Relaxed point defects in Cs3LiSi4 (Pnma)

Each is one defect in a periodic cell, named by the atoms that it adds and removes. Nearby atoms may have rearranged, and its site needn't be the most stable one. Unless it was free, the lattice is the bulk crystal's, which may come from another functional.

Li in place of one Si atom (Cs24Li9Si31, charge -3), relaxed in r2SCAN:
64
Lattice="8.1254 -10.084 0 -8.1254 -10.084 0 0 0 -13.4001" pbc="T T T"
Li 0 -10.064 -13.395
Li -0.003 -5.065 -13.393
Si -2.146 -13.721 -12.797
Si 5.978 -11.491 -12.796
Si -2.145 -11.351 -12.816
Si -2.15 -3.776 -12.813
Si -0.077 -12.566 -12.387
Si -0.079 -2.564 -12.385
Cs -3.025 -7.566 -12.25
Si 1.048 -7.564 -12.165
Li 0.994 -17.648 -12.128
Cs 5.262 -7.563 -12.082
Cs 2.871 -14.639 -10.777
Cs -5.253 -10.59 -10.779
Cs 2.911 -10.63 -10.806
Cs 2.911 -4.508 -10.8
Cs -1.202 -10.635 -9.359
Cs -1.205 -4.484 -9.356
Cs -1.144 -14.646 -9.346
Cs 6.982 -10.557 -9.348
Cs 1.151 -7.562 -8.034
Si -2.922 -7.562 -7.935
Si 4.98 -7.561 -7.878
Cs 1.135 -17.647 -7.773
Si -4.118 -12.607 -7.685
Si 4.009 -12.6 -7.689
Si 1.94 -13.78 -7.271
Si -6.186 -11.425 -7.266
Si 1.927 -11.42 -7.329
Si 1.924 -3.7 -7.328
Li -4.025 -10.08 -6.705
Li 4.029 -10.061 -6.7
Li 4.026 -5.061 -6.699
Li -4.024 -5.042 -6.707
Si -2.003 -16.471 -6.083
Si -1.854 -8.741 -6.095
Si 6.124 -8.732 -6.08
Si -1.854 -6.381 -6.097
Si -3.927 -7.561 -5.729
Si 4.055 -7.561 -5.618
Si -5.128 -12.649 -5.466
Si 3 -12.558 -5.47
Cs -1.16 -12.643 -5.383
Cs -1.156 -2.474 -5.378
Cs 1.181 -15.748 -4.141
Cs -6.926 -9.441 -4.131
Cs 1.198 -9.586 -4.003
Cs 1.198 -5.541 -4.003
Cs -2.909 -9.534 -2.639
Cs -2.901 -5.59 -2.643
Cs -2.794 -15.687 -2.545
Cs 5.331 -9.53 -2.548
Cs 2.887 -12.758 -1.276
Cs -5.241 -12.458 -1.274
Si -1.039 -12.554 -1.215
Si -1.042 -2.576 -1.212
Si 0.009 -17.648 -1.146
Si 0.082 -7.564 -0.995
Si 2.129 -16.466 -0.807
Si -6 -8.756 -0.784
Si 2.158 -8.742 -0.574
Si 2.157 -6.384 -0.573
Li 0.009 -20.15 -0.032
Li 0.012 -15.146 -0.034

Li in place of one Si atom (Cs24Li9Si31, charge +2, atomic moments summing to 0.3 μB), relaxed in r2SCAN:
64
Lattice="8.1254 -10.084 0 -8.1254 -10.084 0 0 0 -13.4001" pbc="T T T"
Li -0.059 -4.831 -13.391
Li 0.066 -9.962 -13.332
Si 6.111 -11.033 -12.942
Si -2.019 -11.389 -12.825
Si -2.085 -13.736 -12.724
Si -2.078 -3.269 -12.472
Si 0.065 -2.147 -12.509
Li 0.041 -19.445 -12.425
Si 0.027 -12.582 -12.373
Si 1.028 -7.428 -12.181
Cs 5.006 -7.325 -12.128
Cs -2.754 -7.497 -12
Cs 2.793 -4.353 -10.76
Cs -4.954 -10.537 -10.695
Cs 2.975 -10.458 -10.736
Cs 2.893 -14.471 -10.643
Cs -1.082 -10.613 -9.285
Cs -1.199 -14.518 -9.226
Cs 6.836 -10.848 -9.194
Cs -1.094 -4.632 -9.221
Cs 1.215 -7.59 -7.99
Si 5.197 -7.568 -7.969
Cs 1.152 -17.638 -7.9
Si -3.044 -7.585 -7.886
Si -4.1 -12.628 -7.705
Si 4.013 -12.683 -7.641
Si -6.181 -11.454 -7.354
Si 1.944 -11.481 -7.304
Si 1.956 -3.726 -7.271
Si 1.932 -13.835 -7.188
Li -4.022 -15.163 -6.739
Li -4.037 -10.118 -6.705
Li -4.043 -5.098 -6.665
Li 4.059 -10.144 -6.648
Si -1.886 -16.514 -6.079
Si -1.92 -8.786 -6.102
Si 6.215 -8.791 -6.142
Si -1.902 -6.431 -6.071
Si 4.149 -7.596 -5.774
Si -3.973 -7.596 -5.637
Si -5.085 -12.586 -5.489
Cs -1.158 -12.606 -5.386
Si 3.032 -12.59 -5.422
Cs -1.139 -2.538 -5.35
Cs -6.855 -9.484 -4.295
Cs 1.139 -9.55 -4.109
Cs 1.219 -5.6 -4.111
Cs 1.18 -15.583 -3.972
Cs 5.102 -9.424 -2.751
Cs -2.933 -15.581 -2.69
Cs -2.771 -9.584 -2.645
Cs -2.94 -5.537 -2.605
Cs -5.068 -12.622 -1.327
Cs 2.955 -12.377 -1.255
Si -0.958 -12.65 -1.205
Si -1.18 -2.525 -1.191
Li 0.044 -0.375 -1.175
Si -0.019 -17.726 -1.017
Si 0.001 -7.402 -0.991
Si -6.001 -8.878 -0.69
Si 2.094 -8.555 -0.657
Si 2.062 -6.2 -0.598
Si 1.913 -16.81 -0.053
Li -0.035 -15.006 -0.135

Si in place of one Cs atom (Cs23Li8Si33, charge +1), loosely relaxed in r2SCAN:
64
Lattice="8.1254 -10.084 0 -8.1254 -10.084 0 0 0 -13.4001" pbc="T T T"
Li -0.038 -9.959 -13.389
Li -0.087 -4.955 -13.384
Li 8.038 -9.995 -13.298
Si -2.206 -11.246 -12.878
Si -2.293 -13.599 -12.774
Si 5.907 -11.381 -12.752
Si -2.208 -3.654 -12.621
Si -0.168 -12.481 -12.457
Si -0.135 -2.448 -12.291
Si 1.011 -7.525 -12.175
Cs -2.963 -7.486 -12.088
Si 1.003 -17.611 -12.031
Cs 5.085 -7.5 -12.042
Cs -5.249 -10.571 -10.971
Cs 2.802 -14.487 -10.777
Cs 2.87 -10.598 -10.808
Cs 2.746 -4.47 -10.809
Cs -1.1 -14.784 -9.476
Cs -1.061 -10.819 -9.444
Cs 6.886 -10.575 -9.297
Cs -1.203 -4.547 -9.161
Cs 1.163 -7.76 -8.112
Cs 1.101 -17.618 -8.014
Si -4.105 -12.686 -7.866
Si -2.836 -7.747 -7.943
Si 4.944 -7.499 -7.942
Si 4.103 -12.692 -7.648
Si -5.986 -11.258 -7.367
Si 2.032 -13.914 -7.279
Si 1.997 -11.561 -7.301
Li -3.619 -10.288 -7.198
Li 3.945 -5.152 -6.882
Si 1.853 -3.438 -6.864
Li 4.041 -10.118 -6.663
Li -4.027 -5.088 -6.526
Si -1.759 -8.984 -6.18
Si -2.061 -16.386 -6.128
Si 6.105 -8.64 -6.142
Si -4.069 -8.107 -5.939
Si -2.141 -6.723 -5.769
Si 4.011 -7.521 -5.688
Si -4.66 -12.331 -5.588
Si 3.076 -12.699 -5.437
Si -5.499 -10.064 -5.294
Cs -0.836 -12.901 -5.249
Cs -1.049 -2.013 -5.056
Cs 1.087 -16.971 -4.036
Cs 1.202 -9.66 -4.024
Cs 1.064 -5.639 -3.996
Cs -2.967 -15.555 -2.587
Cs 5.317 -9.458 -2.555
Cs -2.906 -9.417 -2.635
Cs -3.105 -5.416 -2.497
Cs -5.415 -12.328 -1.453
Si -1.181 -12.509 -1.256
Cs 2.778 -12.55 -1.315
Si -1.133 -2.552 -1.101
Si 0.005 -7.469 -0.985
Si -0.121 -17.526 -0.761
Si -6.141 -8.609 -0.617
Si 2.099 -8.641 -0.641
Si 2.071 -6.282 -0.566
Si 1.969 -16.345 -0.453
Li -0.169 -14.924 -0.113

Si in place of one Cs atom (Cs23Li8Si33, charge -1, atomic moments summing to 0.6 μB), relaxed in r2SCAN:
64
Lattice="8.1254 -10.084 0 -8.1254 -10.084 0 0 0 -13.4001" pbc="T T T"
Li 0.027 -10.057 -13.313
Li 0.024 -5.061 -13.314
Si -2.112 -11.426 -12.789
Si -2.117 -3.697 -12.787
Si -2.099 -13.783 -12.631
Si 6.018 -11.423 -12.635
Si -0.015 -12.594 -12.389
Si -0.022 -2.526 -12.382
Si 0.979 -17.652 -12.347
Si 1.081 -7.559 -12.197
Cs 5.173 -7.558 -12.177
Cs -2.839 -7.563 -12.085
Cs 2.94 -14.764 -10.716
Cs 2.924 -10.598 -10.679
Cs -5.185 -10.433 -10.705
Cs 2.929 -4.519 -10.677
Cs -0.539 -15.625 -9.276
Cs 7.541 -9.657 -9.299
Cs -1.216 -11.172 -9.237
Cs -1.215 -3.99 -9.238
Si -2.9 -7.569 -8.087
Cs 1.01 -7.569 -8.114
Si -5.307 -7.565 -7.844
Si 4.86 -7.564 -7.844
Si -4.254 -12.671 -7.671
Si 3.877 -12.543 -7.677
Si 1.752 -13.625 -7.32
Si -6.38 -11.59 -7.318
Si 1.873 -11.287 -7.183
Si 1.868 -3.845 -7.181
Li 3.86 -15.119 -6.866
Li -4.268 -10.098 -6.864
Li 4.016 -10.021 -6.761
Li 4.014 -5.113 -6.768
Si -2.021 -8.773 -6.173
Si -2.02 -6.364 -6.173
Si -2.069 -16.482 -6.076
Si 6.061 -8.733 -6.083
Si -4.072 -7.567 -5.76
Si 3.987 -7.568 -5.595
Cs -1.279 -12.654 -5.397
Si -5.209 -12.607 -5.443
Si 2.926 -12.608 -5.447
Cs -1.276 -2.48 -5.392
Cs 1.13 -15.751 -4.324
Cs -6.998 -9.459 -4.329
Cs 1.114 -9.561 -4.07
Cs 1.118 -5.578 -4.073
Cs -2.909 -9.6 -2.66
Cs -2.909 -5.527 -2.661
Cs -2.909 -15.63 -2.622
Cs 5.221 -9.574 -2.624
Cs -5.23 -12.601 -1.263
Cs 2.898 -12.604 -1.267
Si 0.06 -17.646 -1.194
Si -1.076 -12.682 -1.171
Si -1.076 -2.443 -1.168
Si 0.06 -7.559 -1.005
Si 2.123 -16.465 -0.723
Si -6.003 -8.747 -0.729
Si 2.138 -8.737 -0.634
Si 2.136 -6.377 -0.631
Li -0.009 -15.128 -0.069
Li 8.115 -10.081 -0.069

Si in place of one Cs atom (Cs23Li8Si33, charge -3), relaxed in r2SCAN:
64
Lattice="8.1254 -10.084 0 -8.1254 -10.084 0 0 0 -13.4001" pbc="T T T"
Li 0.035 -10.098 -13.381
Li 0.037 -5.04 -13.378
Si -2.125 -11.413 -12.756
Si -2.125 -3.726 -12.759
Si -2.119 -13.774 -12.686
Si 6.005 -11.448 -12.68
Si 0.911 -17.653 -12.353
Si -0.037 -12.603 -12.373
Si -0.038 -2.536 -12.371
Cs -2.735 -7.572 -12.153
Si 1.138 -7.571 -12.201
Cs 5.151 -7.569 -12.099
Cs 2.898 -10.743 -10.692
Cs 2.916 -4.405 -10.686
Cs 3.055 -15.038 -10.538
Cs -5.082 -10.176 -10.529
Cs -0.431 -15.677 -9.186
Cs -1.216 -11.083 -9.182
Cs 7.644 -9.604 -9.212
Cs -1.219 -4.057 -9.182
Si -2.996 -7.559 -8.156
Cs 0.923 -7.561 -8.102
Si 4.887 -7.552 -7.83
Si -5.422 -7.555 -7.72
Si -4.26 -12.659 -7.639
Si 3.878 -12.532 -7.642
Si 1.708 -13.511 -7.334
Si -6.426 -11.68 -7.306
Si 1.91 -11.172 -7.199
Si 1.898 -3.938 -7.203
Li 3.776 -15.286 -6.988
Li -4.35 -9.909 -6.992
Li 4.048 -9.987 -6.773
Li 4.038 -5.115 -6.759
Si -2.04 -8.759 -6.193
Si -2.039 -6.363 -6.191
Si -2.048 -16.467 -6.062
Si 6.088 -8.718 -6.066
Si -4.12 -7.56 -5.652
Si 4.012 -7.558 -5.586
Si -5.249 -12.693 -5.435
Cs -1.29 -12.563 -5.417
Si 2.878 -12.523 -5.444
Cs -1.291 -2.561 -5.408
Cs 1.192 -15.769 -4.454
Cs -6.93 -9.433 -4.442
Cs 1.084 -9.51 -4.106
Cs 1.083 -5.612 -4.103
Cs -2.94 -9.546 -2.751
Cs -2.938 -5.586 -2.749
Cs -2.874 -15.614 -2.637
Cs 5.245 -9.61 -2.648
Cs 2.892 -12.667 -1.255
Cs -5.229 -12.555 -1.253
Si 0.052 -17.657 -1.224
Si -1.076 -12.62 -1.174
Si -1.076 -2.512 -1.172
Si 0.106 -7.569 -1.004
Si 2.105 -16.476 -0.708
Si -6.019 -8.752 -0.702
Si 2.178 -8.753 -0.646
Si 2.179 -6.387 -0.644
Li -0.005 -15.147 -0.009
Li 8.117 -10.079 -0.019

Si in place of one Cs atom (Cs23Li8Si33, charge -2, atomic moments summing to 0.3 μB), relaxed in r2SCAN:
64
Lattice="8.1254 -10.084 0 -8.1254 -10.084 0 0 0 -13.4001" pbc="T T T"
Li 0.025 -10.057 -13.303
Li 0.021 -5.059 -13.303
Si -2.118 -11.422 -12.767
Si -2.123 -3.699 -12.762
Si -2.101 -13.781 -12.632
Si 6.017 -11.423 -12.631
Si 0.96 -17.652 -12.379
Si -0.019 -12.592 -12.376
Si -0.027 -2.527 -12.367
Si 1.093 -7.558 -12.174
Cs -2.839 -7.562 -12.051
Cs 5.183 -7.555 -12.144
Cs 2.951 -14.798 -10.677
Cs 2.929 -10.623 -10.655
Cs -5.174 -10.397 -10.665
Cs 2.936 -4.494 -10.654
Cs -0.449 -15.688 -9.2
Cs -1.213 -11.166 -9.198
Cs 7.618 -9.614 -9.24
Cs -1.214 -3.998 -9.197
Si -2.919 -7.57 -8.071
Cs 0.992 -7.569 -8.082
Si -5.351 -7.566 -7.9
Si 4.893 -7.562 -7.824
Si -4.264 -12.677 -7.637
Si 3.868 -12.536 -7.644
Si 1.703 -13.522 -7.314
Si -6.43 -11.692 -7.312
Si 1.899 -11.188 -7.191
Si 1.894 -3.943 -7.188
Li 3.776 -15.264 -7.062
Li -4.35 -9.954 -7.059
Li 4.046 -10.012 -6.738
Li 4.043 -5.122 -6.745
Si -2.019 -8.795 -6.17
Si -2.018 -6.345 -6.169
Si -2.038 -16.48 -6.056
Si 6.094 -8.733 -6.067
Si -4.074 -7.567 -5.82
Si 4.023 -7.569 -5.577
Si -5.252 -12.686 -5.431
Cs -1.296 -12.599 -5.395
Si 2.884 -12.528 -5.436
Cs -1.292 -2.537 -5.39
Cs 1.185 -15.759 -4.416
Cs -6.943 -9.45 -4.424
Cs 1.096 -9.528 -4.062
Cs 1.102 -5.616 -4.068
Cs -2.919 -9.586 -2.703
Cs -2.918 -5.539 -2.702
Cs -2.904 -15.614 -2.628
Cs 5.227 -9.588 -2.631
Cs -5.236 -12.593 -1.255
Cs 2.894 -12.611 -1.26
Si 0.061 -17.645 -1.238
Si -1.078 -12.662 -1.161
Si -1.081 -2.46 -1.155
Si 0.064 -7.558 -0.979
Si -6.007 -8.747 -0.752
Si 2.119 -16.464 -0.745
Si 2.143 -8.737 -0.616
Si 2.14 -6.375 -0.613
Li -0.009 -15.128 -0.066
Li 8.115 -10.079 -0.067

Si in place of one Li atom (Cs24Li7Si33, charge -1), relaxed in r2SCAN:
64
Lattice="8.1254 -10.084 0 -8.1254 -10.084 0 0 0 -13.4001" pbc="T T T"
Li -0.016 -14.934 -13.394
Li 0.064 -5.214 -13.284
Si -0.368 -0.709 -13.253
Si 5.493 -11.605 -13.078
Si -2.209 -13.682 -12.756
Si -2.249 -11.317 -12.766
Si -2.058 -3.727 -12.456
Si -0.164 -12.468 -12.359
Si 0.154 -2.843 -12.327
Si 1.161 -17.351 -12.243
Cs 5.419 -7.746 -12.225
Si 1.055 -7.583 -12.224
Cs -2.977 -7.518 -12.039
Cs -5.448 -10.625 -11.006
Cs 2.867 -14.387 -10.816
Cs 2.792 -10.547 -10.823
Cs 3.055 -4.74 -10.735
Cs 6.88 -10.747 -9.475
Cs -1.106 -14.654 -9.366
Cs -1.288 -10.639 -9.315
Cs -1.081 -4.671 -9.226
Cs 1.188 -17.708 -8.033
Cs 1.188 -7.638 -7.979
Si -2.997 -7.56 -7.861
Si 5.138 -7.61 -7.912
Si -4.127 -12.637 -7.741
Si 4.02 -12.632 -7.72
Si -6.217 -11.471 -7.38
Si 1.942 -11.45 -7.362
Si 1.958 -13.811 -7.289
Si 1.95 -3.746 -7.289
Li -4.026 -15.154 -6.709
Li -4.099 -10.119 -6.672
Li 4.095 -10.124 -6.679
Li -4.028 -5.084 -6.705
Si -1.888 -16.498 -6.102
Si -1.918 -8.793 -6.083
Si 6.243 -8.775 -6.089
Si -1.911 -6.433 -5.994
Si 4.17 -7.592 -5.673
Si -3.986 -7.618 -5.64
Si -5.11 -12.578 -5.511
Si 3.026 -12.577 -5.501
Cs -1.135 -12.632 -5.4
Cs -1.153 -2.542 -5.406
Cs 1.266 -15.732 -4.088
Cs 1.216 -9.51 -4.101
Cs 1.207 -5.517 -4.022
Cs -6.986 -9.644 -3.901
Cs -2.846 -15.535 -2.616
Cs -2.876 -9.509 -2.612
Cs 5.414 -9.461 -2.492
Cs -2.871 -5.548 -2.489
Cs 2.612 -12.509 -1.559
Cs -5.294 -12.497 -1.238
Si -1.15 -12.488 -1.173
Si 0.095 -7.555 -1.058
Si -1.026 -2.716 -1.091
Si 0.19 -17.335 -1.043
Si -5.878 -8.332 -0.694
Si 2.218 -16.023 -0.593
Si 2.119 -8.805 -0.632
Si 2.209 -6.447 -0.631
Li -0.076 -10.023 0.001

Si in place of one Li atom (Cs24Li7Si33, charge -3), relaxed in r2SCAN:
64
Lattice="8.1254 -10.084 0 -8.1254 -10.084 0 0 0 -13.4001" pbc="T T T"
Si 0.222 -19.606 -13.361
Li -0.009 -10.125 -13.395
Li -0.035 -5.189 -13.367
Si -2.179 -13.785 -12.798
Si -2.201 -11.403 -12.79
Si -2.243 -4.078 -12.753
Si 5.901 -11.747 -12.715
Si -0.114 -12.584 -12.368
Si -0.172 -2.767 -12.369
Si 1.12 -17.556 -12.262
Cs 5.437 -7.655 -12.243
Si 1.068 -7.648 -12.198
Cs -2.962 -7.586 -12.114
Cs -5.416 -10.57 -11.077
Cs 2.84 -14.704 -10.761
Cs 2.884 -10.688 -10.808
Cs 2.845 -4.552 -10.834
Cs 7.201 -10.228 -9.745
Cs -1.185 -14.665 -9.393
Cs -1.253 -10.605 -9.366
Cs -1.274 -4.3 -9.316
Cs 1.127 -7.522 -8.061
Si 5.075 -7.587 -7.888
Si -2.973 -7.514 -7.915
Cs 1.191 -17.627 -7.816
Si -4.127 -12.594 -7.757
Si 3.949 -12.591 -7.715
Si -6.213 -11.409 -7.375
Si 1.889 -13.788 -7.315
Si 1.877 -11.421 -7.303
Si 1.932 -3.685 -7.3
Li 4.066 -10.062 -6.783
Li 4.057 -15.121 -6.694
Li 4.057 -5.039 -6.712
Li -4.081 -10.087 -6.648
Si -1.954 -16.469 -6.087
Si -1.883 -8.726 -6.12
Si -1.895 -6.36 -6.067
Si 6.164 -8.743 -6.033
Si -3.953 -7.565 -5.685
Si 4.091 -7.55 -5.657
Si 2.965 -12.61 -5.49
Si -5.099 -12.541 -5.52
Cs -1.237 -2.537 -5.498
Cs -1.135 -12.651 -5.358
Cs 1.272 -9.543 -4.053
Cs 1.286 -15.792 -4.027
Cs 1.148 -5.471 -3.988
Cs -7.175 -9.855 -3.755
Cs -2.794 -9.645 -2.667
Cs -2.875 -15.612 -2.577
Cs -2.923 -5.738 -2.552
Cs 5.449 -9.574 -2.332
Cs 2.904 -12.656 -1.272
Si 0.137 -17.453 -1.163
Si -1.067 -12.589 -1.193
Cs -5.419 -12.399 -1.176
Si -1.189 -2.802 -1.147
Si 0.114 -7.664 -1.031
Si -5.816 -8.43 -0.834
Si 2.206 -16.081 -0.581
Si 2.194 -8.828 -0.595
Si 2.166 -6.454 -0.603
Li -0.004 -15.067 -0.019

Si in place of one Li atom (Cs24Li7Si33, charge +2, atomic moments summing to 0.3 μB), relaxed in r2SCAN:
64
Lattice="8.1254 -10.084 0 -8.1254 -10.084 0 0 0 -13.4001" pbc="T T T"
Li -0.007 -10.11 -13.398
Li 0 -5.06 -13.332
Si 6.007 -11.071 -12.971
Si -2.08 -13.881 -12.774
Si -2.065 -11.529 -12.763
Si -2.006 -3.319 -12.844
Si 0.094 -2.274 -12.493
Si 0.011 -12.707 -12.374
Si 0.981 -7.483 -12.176
Si 0.957 -17.874 -12.1
Cs -2.843 -7.771 -11.999
Cs 5.105 -7.517 -12.028
Cs 2.827 -10.626 -10.762
Cs 2.872 -14.76 -10.719
Cs 2.959 -4.574 -10.684
Cs -5.163 -10.72 -10.58
Cs 6.961 -10.546 -9.344
Cs -1.159 -4.519 -9.284
Cs -1.194 -14.57 -9.249
Cs -1.159 -10.643 -9.245
Cs 1.161 -7.571 -8.006
Cs 1.156 -17.659 -7.922
Si -3.05 -7.547 -7.892
Si 5.11 -7.541 -7.938
Si 3.992 -12.61 -7.757
Si -4.123 -12.581 -7.647
Si 1.922 -13.788 -7.318
Si 1.927 -11.432 -7.294
Si 1.925 -3.68 -7.302
Si -6.2 -11.405 -7.227
Li 4.062 -15.119 -6.697
Li -4.061 -10.063 -6.652
Li 4.067 -10.088 -6.74
Li 4.054 -5.035 -6.685
Si -1.937 -16.471 -6.092
Si -1.921 -8.722 -6.09
Si 6.199 -8.745 -6.129
Si -1.919 -6.365 -6.096
Si 4.117 -7.575 -5.725
Si -3.987 -7.542 -5.644
Si 3.055 -12.625 -5.508
Cs -1.156 -2.494 -5.463
Si -5.121 -12.633 -5.436
Cs -1.163 -12.591 -5.386
Cs 1.136 -15.638 -4.135
Cs 1.165 -9.521 -4.138
Cs 1.182 -5.594 -4.14
Cs -6.94 -9.586 -4.016
Cs 5.147 -9.467 -2.763
Cs -2.953 -15.603 -2.697
Cs -2.879 -5.459 -2.691
Cs -2.843 -9.578 -2.625
Cs 2.819 -12.442 -1.415
Cs -5.108 -12.666 -1.333
Si -0.917 -2.244 -1.337
Si -0.987 -12.703 -1.202
Si -0.007 -7.507 -1.01
Si -0.163 -17.914 -0.866
Si 1.995 -16.927 -0.713
Si 2.063 -8.681 -0.591
Si 2.085 -6.331 -0.621
Si -5.943 -9.148 -0.313
Si 0.017 -0.05 -0.135
Li 0.021 -15.177 -0.025

Si in place of one Li atom (Cs24Li7Si33, charge -2, atomic moments summing to 0.3 μB), loosely relaxed in r2SCAN:
64
Lattice="8.1254 -10.084 0 -8.1254 -10.084 0 0 0 -13.4001" pbc="T T T"
Li -0.01 -5.187 -13.384
Si 0.164 -19.641 -13.264
Si -2.157 -13.803 -12.809
Si -2.186 -11.428 -12.781
Si -2.227 -4.082 -12.779
Si 5.89 -11.753 -12.722
Si -0.096 -12.6 -12.372
Si -0.18 -2.752 -12.357
Si 1.079 -17.523 -12.222
Si 1.072 -7.654 -12.212
Cs 5.401 -7.668 -12.171
Cs -2.92 -7.608 -12.107
Cs -5.424 -10.591 -10.976
Cs 2.875 -14.638 -10.841
Cs 2.863 -10.665 -10.815
Cs 2.846 -4.557 -10.845
Cs 7.008 -10.495 -9.53
Cs -1.206 -14.628 -9.387
Cs -1.233 -10.612 -9.354
Cs -1.26 -4.429 -9.337
Cs 1.157 -17.633 -8.004
Cs 1.143 -7.543 -8.025
Si -3.024 -7.563 -7.922
Si 5.12 -7.581 -7.885
Si -4.152 -12.599 -7.749
Si 3.979 -12.576 -7.738
Si 1.905 -13.76 -7.358
Si -6.231 -11.421 -7.356
Si 1.911 -11.397 -7.318
Si 1.91 -3.698 -7.306
Li -4.068 -15.116 -6.702
Li 4.037 -15.115 -6.713
Li -4.088 -10.084 -6.709
Li 4.084 -10.055 -6.741
Si -1.925 -16.45 -6.086
Si -1.928 -8.736 -6.098
Si -1.946 -6.374 -6.105
Si 6.203 -8.727 -6.025
Si -4.007 -7.568 -5.694
Si 4.127 -7.541 -5.66
Si -5.123 -12.561 -5.514
Si 2.989 -12.607 -5.517
Cs -1.152 -12.591 -5.403
Cs -1.208 -2.492 -5.402
Cs 1.287 -9.535 -4.065
Cs 1.197 -15.641 -4.04
Cs -6.967 -9.565 -3.951
Cs 1.135 -5.487 -4.011
Cs -2.928 -15.575 -2.59
Cs -2.818 -9.599 -2.607
Cs -2.852 -5.685 -2.596
Cs 5.478 -9.576 -2.352
Cs 2.934 -12.665 -1.305
Si -1.052 -12.593 -1.196
Cs -5.467 -12.331 -1.195
Si -1.162 -2.785 -1.146
Si 0.112 -17.479 -1.046
Si 0.121 -7.672 -1.044
Si 2.247 -16.206 -0.687
Si 2.198 -8.839 -0.605
Si -5.837 -8.56 -0.627
Si 2.176 -6.47 -0.62
Li 0.04 -15.075 -0.015
Li 0.002 -10.139 -0.005

One interstitial Li atom (Cs48Li17Si64, charge +1), relaxed in r2SCAN:
129
Lattice="0 10.084 -13.4001 0 10.084 13.4001 16.2508 10.084 0" pbc="T T T"
Si 14.121 18.815 -12.781
Li 8.08 14.655 -12.289
Cs 5.08 12.488 -12.085
Cs 11.196 15.616 -10.671
Cs 15.075 19.648 -9.318
Cs 6.853 15.81 -9.187
Cs 1.171 12.607 -8.013
Cs 9.277 12.617 -8.008
Si 5.115 12.627 -7.919
Si 12.116 17.648 -7.689
Si 1.923 8.738 -7.283
Si 10.04 16.468 -7.286
Si 10.039 18.828 -7.29
Li 4.068 10.086 -6.704
Li 4.044 15.134 -6.679
Li 12.184 15.131 -6.679
Li 12.188 20.169 -6.701
Si 6.209 11.439 -6.104
Si 6.202 13.798 -6.089
Si 14.325 13.788 -6.104
Si 14.34 21.503 -6.111
Si 14.335 23.862 -6.086
Si 4.132 12.611 -5.692
Si 12.255 12.606 -5.692
Si 12.267 22.673 -5.681
Si 3.029 7.548 -5.475
Si 3.019 17.644 -5.485
Si 11.133 17.651 -5.468
Cs 6.934 17.634 -5.361
Cs 15.083 17.651 -5.39
Cs 1.14 4.5 -4.085
Cs 1.191 10.616 -4.084
Cs 9.313 10.613 -4.075
Cs 1.184 14.603 -4.076
Cs 9.299 14.594 -4.057
Cs 9.267 20.63 -4.082
Cs 13.403 20.665 -2.657
Cs 5.225 10.62 -2.635
Cs 13.396 10.647 -2.622
Cs 5.252 14.614 -2.622
Cs 13.358 14.602 -2.624
Cs 5.235 20.694 -2.635
Cs 13.356 24.653 -2.594
Cs 2.862 7.554 -1.307
Si 7.011 7.648 -1.257
Cs 2.895 17.648 -1.313
Cs 11.032 17.629 -1.319
Si 15.203 17.635 -1.215
Si 7.114 17.664 -1.233
Si 15.208 27.731 -1.214
Si 0.05 2.516 -1.012
Si 8.16 12.545 -0.997
Si 0.084 12.594 -1.017
Si 8.126 22.812 -0.905
Si 10.25 21.666 -0.738
Si 2.116 3.703 -0.604
Si 2.153 11.415 -0.591
Si 10.23 11.357 -0.579
Si 10.238 13.711 -0.582
Si 2.155 13.774 -0.604
Si 10.192 24.005 -0.439
Li 8.089 10.011 0.01
Li 0.003 10.077 0
Li 0.017 15.119 -0.004
Li 8.124 15.098 0.002
Li 16.233 15.121 0.008
Li 8.151 20.179 -0.014
Si 6.065 6.178 0.438
Si 6.01 16.482 0.58
Si 14.093 16.468 0.603
Si 6.008 18.837 0.588
Si 14.103 18.826 0.59
Si 14.132 26.539 0.606
Si 6.002 8.515 0.754
Si 8.13 7.376 0.908
Si 16.168 17.641 1.018
Si 8.083 17.656 1
Si 16.198 27.726 1.009
Si 1.04 2.506 1.211
Si 9.128 12.539 1.236
Si 1.051 12.603 1.216
Cs 5.218 12.607 1.324
Cs 13.354 12.581 1.313
Si 9.24 22.544 1.263
Cs 13.384 22.664 1.312
Cs 2.901 5.565 2.594
Cs 11.013 9.515 2.624
Cs 2.895 15.641 2.623
Cs 10.994 15.597 2.622
Cs 2.841 19.597 2.617
Cs 11.027 19.593 2.622
Cs 2.836 9.556 2.668
Cs 6.996 9.656 4.084
Cs 15.067 15.645 4.074
Cs 6.936 15.657 4.064
Cs 6.945 19.644 4.074
Cs 15.066 19.634 4.087
Cs 15.109 25.746 4.09
Cs 1.173 12.594 5.393
Cs 9.315 12.617 5.36
Si 5.118 12.599 5.47
Si 13.236 12.608 5.488
Si 13.221 22.704 5.475
Si 3.987 7.588 5.684
Si 3.995 17.646 5.692
Si 12.119 17.641 5.689
Si 1.921 6.395 6.084
Si 1.914 8.753 6.118
Si 1.925 16.464 6.105
Si 10.049 16.455 6.082
Si 10.042 18.813 6.104
Li 4.069 10.086 6.695
Li 4.064 15.12 6.684
Li 12.208 15.122 6.681
Li 12.183 20.166 6.698
Si 6.214 11.427 7.294
Si 6.21 13.785 7.286
Si 14.327 21.514 7.283
Si 4.136 12.601 7.69
Si 11.137 17.623 7.916
Cs 6.966 17.634 8.004
Cs 15.079 17.642 8.013
Cs 9.4 14.448 9.193
Cs 1.176 10.606 9.317
Cs 5.052 14.58 10.676
Cs 11.165 17.728 12.083
Li 8.175 15.533 12.304
Si 2.128 11.428 12.775
Li -0.001 10.08 13.398
